Relaxed structures: Fm-3m Al(111) on Cmcm NbB(010)

15 cells of Al(111) on 10 of NbB(010), with [31-4] along [10-3]; the film is strained by +2.5% and −1.1% in the plane and −0.3% along its normal. The learned potential PET-MAD placed the film on the substrate, for up to three pairs of terminations. DFT then relaxed up to 6 Å on each side of the interface, with the rest of the substrate held and the rest of the film rigid, and the same atoms of each slab alone.

The interface (Al90B60Nb60), relaxed in r2SCAN+rVV10:
210
Lattice="-9.4926 3.2922 0 -3.1642 -9.8767 0 0 0 38.4" pbc="T T F"
Nb -11.869 -6.585 6.72
Nb -8.705 -6.586 6.72
Nb -5.54 -6.586 6.72
Nb -2.376 -6.586 6.72
Nb -8.705 -3.293 6.72
Nb -5.54 -3.293 6.72
Nb -2.376 -3.293 6.72
Nb -8.705 -0.001 6.72
Nb -5.54 -0.001 6.72
Nb -2.376 -0.001 6.72
B -7.122 -8.235 7.457
B -3.958 -8.235 7.457
B -10.286 -4.943 7.457
B -7.122 -4.943 7.457
B -3.958 -4.943 7.457
B -10.286 -1.651 7.457
B -7.122 -1.651 7.457
B -3.958 -1.651 7.457
B -0.794 -1.651 7.457
B -7.122 1.641 7.457
B -5.539 -8.232 8.442
B -11.868 -4.94 8.442
B -8.703 -4.94 8.442
B -5.539 -4.94 8.442
B -2.375 -4.94 8.442
B -8.703 -1.648 8.442
B -5.539 -1.648 8.442
B -2.375 -1.648 8.442
B -8.703 1.645 8.442
B -5.539 1.645 8.442
Nb -10.283 -6.587 9.201
Nb -7.119 -6.587 9.201
Nb -3.954 -6.587 9.201
Nb -10.283 -3.295 9.201
Nb -7.119 -3.295 9.201
Nb -3.954 -3.295 9.201
Nb -10.283 -0.002 9.201
Nb -7.119 -0.002 9.201
Nb -3.954 -0.002 9.201
Nb -0.79 -0.002 9.201
Nb -5.537 -8.23 11.018
Nb -11.866 -4.938 11.018
Nb -8.702 -4.938 11.018
Nb -5.537 -4.938 11.018
Nb -2.373 -4.938 11.018
Nb -8.702 -1.645 11.018
Nb -5.537 -1.645 11.018
Nb -2.373 -1.645 11.018
Nb -8.702 1.647 11.018
Nb -5.537 1.647 11.018
B -10.284 -6.585 11.773
B -7.119 -6.585 11.773
B -3.955 -6.585 11.773
B -10.284 -3.292 11.773
B -7.119 -3.292 11.773
B -3.955 -3.292 11.773
B -10.284 0 11.773
B -7.119 0 11.773
B -3.955 0 11.773
B -0.791 0 11.773
B -11.866 -6.584 12.798
B -8.702 -6.584 12.798
B -5.537 -6.584 12.798
B -2.373 -6.584 12.798
B -8.702 -3.292 12.798
B -5.537 -3.292 12.798
B -2.373 -3.292 12.798
B -8.702 0 12.798
B -5.537 0 12.798
B -2.373 0 12.798
Nb -7.121 -8.229 13.543
Nb -7.123 -4.939 13.548
Nb -3.952 -4.938 13.546
Nb -7.124 -1.644 13.547
Nb -3.954 -1.645 13.539
Nb -0.788 -1.647 13.547
Nb -3.953 -8.23 13.551
Nb -10.284 -4.939 13.557
Nb -10.281 -1.648 13.552
Nb -7.119 1.65 13.551
Nb -11.864 -6.578 15.398
Nb -8.703 -6.583 15.409
Nb -5.543 -6.586 15.36
Nb -2.369 -6.583 15.397
Nb -8.708 -3.301 15.399
Nb -5.543 -3.294 15.35
Nb -2.36 -3.294 15.383
Nb -8.701 0.003 15.392
Nb -5.538 0.016 15.371
Nb -2.373 -0.005 15.365
B -3.953 -4.93 16.127
B -7.121 -1.641 16.134
B -3.956 -1.648 16.113
B -7.12 -8.224 16.163
B -3.958 -8.231 16.153
B -7.123 -4.96 16.166
B -10.286 -4.944 16.217
B -10.279 -1.635 16.207
B -0.788 -1.645 16.174
B -7.118 1.653 16.18
B -5.548 -8.235 17.073
B -11.875 -4.938 17.15
B -5.54 -4.933 17.078
B -2.368 -4.921 17.137
B -2.379 -1.663 17.101
B -8.694 -1.64 17.14
B -5.536 -1.645 17.065
B -8.699 1.654 17.113
B -5.522 1.658 17.138
B -8.695 -4.955 17.163
Nb -4.011 -6.555 17.893
Nb -7.077 -3.287 17.881
Nb -3.995 -3.279 17.871
Nb -7.061 -0.013 17.928
Nb -3.966 -0.033 17.906
Nb -0.873 0.006 17.928
Nb -10.29 -6.612 18.009
Nb -7.033 -6.603 17.995
Nb -10.282 -3.28 17.997
Nb -10.246 0.039 18.02
Al -12.069 -4.89 19.495
Al -8.46 -4.887 19.628
Al -2.654 -4.916 19.571
Al -8.443 -1.775 19.585
Al -2.587 -1.799 19.598
Al -5.362 1.589 19.637
Al -5.584 -4.561 19.749
Al -5.528 -1.647 19.691
Al -2.748 0.767 20.187
Al -7.697 0.71 20.434
Al -9.709 2.452 20.372
Al -4.736 -6.851 20.479
Al -10.322 -6.452 20.713
Al -10.34 -3.299 20.717
Al -10.257 -0.249 20.731
Al -7.275 -6.607 22.34
Al -4.536 -2.473 22.327
Al -7.056 -3.696 22.443
Al -2.024 -1.305 22.42
Al -6.743 -0.93 22.491
Al -5.016 -8.279 22.643
Al -2.619 -6.939 22.583
Al -4.86 -5.238 22.558
Al -2.356 -4.198 22.612
Al -4.275 0.342 22.56
Al -12.094 -6.358 22.715
Al -9.48 -4.947 22.671
Al -9.224 -2.022 22.658
Al -6.482 1.883 22.673
Al -9.044 0.758 22.772
Al -6.544 -8.067 24.931
Al -4.013 -6.75 24.931
Al -8.865 -6.53 24.931
Al -6.333 -5.213 24.931
Al -11.185 -4.994 24.931
Al -3.802 -3.897 24.931
Al -8.654 -3.677 24.931
Al -1.271 -2.58 24.931
Al -6.122 -2.36 24.931
Al -10.974 -2.141 24.931
Al -3.591 -1.043 24.931
Al -8.443 -0.824 24.931
Al -1.06 0.274 24.931
Al -5.912 0.493 24.931
Al -8.232 2.029 24.931
Al -3.31 -8.213 27.22
Al -8.162 -7.994 27.22
Al -5.63 -6.677 27.22
Al -10.482 -6.457 27.22
Al -3.099 -5.36 27.22
Al -7.951 -5.14 27.22
Al -5.419 -3.823 27.22
Al -10.271 -3.604 27.22
Al -2.888 -2.506 27.22
Al -7.74 -2.287 27.22
Al -5.208 -0.97 27.22
Al -10.06 -0.751 27.22
Al -2.677 0.347 27.22
Al -7.529 0.566 27.22
Al -9.849 2.103 27.22
Al -4.939 -8.159 29.505
Al -2.408 -6.842 29.505
Al -7.26 -6.622 29.505
Al -12.111 -6.403 29.505
Al -4.728 -5.305 29.505
Al -9.58 -5.086 29.505
Al -2.197 -3.988 29.505
Al -7.049 -3.769 29.505
Al -4.517 -2.452 29.505
Al -9.369 -2.233 29.505
Al -1.986 -1.135 29.505
Al -6.838 -0.916 29.505
Al -4.306 0.401 29.505
Al -9.158 0.621 29.505
Al -6.627 1.938 29.505
Al -6.565 -8.089 31.815
Al -4.034 -6.772 31.815
Al -8.886 -6.553 31.815
Al -6.354 -5.236 31.815
Al -11.206 -5.016 31.815
Al -3.823 -3.919 31.815
Al -8.675 -3.7 31.815
Al -1.292 -2.602 31.815
Al -6.144 -2.383 31.815
Al -10.995 -2.163 31.815
Al -3.612 -1.066 31.815
Al -8.464 -0.846 31.815
Al -1.081 0.251 31.815
Al -5.932 0.471 31.815
Al -8.253 2.007 31.815

The strained slab of Fm-3m Al(111) alone (Al90), relaxed in r2SCAN+rVV10:
90
Lattice="-9.4926 3.2922 0 -3.1642 -9.8767 0 0 0 25.6" pbc="T T F"
Al -3.288 -8.167 7.035
Al -8.14 -7.948 7.035
Al -5.609 -6.631 7.035
Al -10.46 -6.411 7.035
Al -3.077 -5.314 7.035
Al -7.929 -5.095 7.035
Al -5.398 -3.778 7.035
Al -10.249 -3.558 7.035
Al -2.866 -2.461 7.035
Al -7.718 -2.241 7.035
Al -5.187 -0.924 7.035
Al -10.038 -0.705 7.035
Al -2.655 0.392 7.035
Al -7.507 0.612 7.035
Al -9.828 2.148 7.035
Al -4.912 -8.105 9.374
Al -2.381 -6.788 9.374
Al -7.233 -6.569 9.374
Al -12.084 -6.349 9.374
Al -4.701 -5.252 9.374
Al -9.553 -5.032 9.374
Al -2.17 -3.935 9.374
Al -7.022 -3.716 9.374
Al -4.49 -2.399 9.374
Al -9.342 -2.179 9.374
Al -1.959 -1.082 9.374
Al -6.811 -0.862 9.374
Al -4.279 0.455 9.374
Al -9.131 0.674 9.374
Al -6.6 1.991 9.374
Al -6.541 -8.038 11.655
Al -4.01 -6.721 11.655
Al -8.861 -6.502 11.655
Al -6.33 -5.185 11.655
Al -11.182 -4.965 11.655
Al -3.798 -3.868 11.655
Al -8.65 -3.649 11.655
Al -1.267 -2.551 11.655
Al -6.119 -2.332 11.655
Al -10.971 -2.112 11.655
Al -3.588 -1.015 11.655
Al -8.439 -0.795 11.655
Al -1.056 0.302 11.655
Al -5.908 0.522 11.655
Al -8.228 2.058 11.655
Al -3.306 -8.184 13.944
Al -8.158 -7.965 13.944
Al -5.627 -6.648 13.944
Al -10.479 -6.429 13.944
Al -3.095 -5.331 13.944
Al -7.947 -5.112 13.944
Al -5.416 -3.795 13.944
Al -10.268 -3.575 13.944
Al -2.884 -2.478 13.944
Al -7.736 -2.258 13.944
Al -5.205 -0.942 13.944
Al -10.057 -0.722 13.944
Al -2.673 0.375 13.944
Al -7.525 0.595 13.944
Al -9.846 2.131 13.944
Al -4.936 -8.13 16.228
Al -2.404 -6.813 16.228
Al -7.256 -6.593 16.228
Al -12.108 -6.374 16.228
Al -4.725 -5.277 16.228
Al -9.576 -5.057 16.228
Al -2.193 -3.96 16.228
Al -7.045 -3.74 16.228
Al -4.514 -2.423 16.228
Al -9.366 -2.204 16.228
Al -1.982 -1.107 16.228
Al -6.834 -0.887 16.228
Al -4.303 0.43 16.228
Al -9.155 0.649 16.228
Al -6.623 1.966 16.228
Al -6.562 -8.06 18.539
Al -4.03 -6.744 18.539
Al -8.882 -6.524 18.539
Al -6.351 -5.207 18.539
Al -11.203 -4.988 18.539
Al -3.82 -3.89 18.539
Al -8.671 -3.671 18.539
Al -1.288 -2.574 18.539
Al -6.14 -2.354 18.539
Al -10.992 -2.135 18.539
Al -3.609 -1.037 18.539
Al -8.46 -0.818 18.539
Al -1.077 0.28 18.539
Al -5.929 0.499 18.539
Al -8.249 2.036 18.539
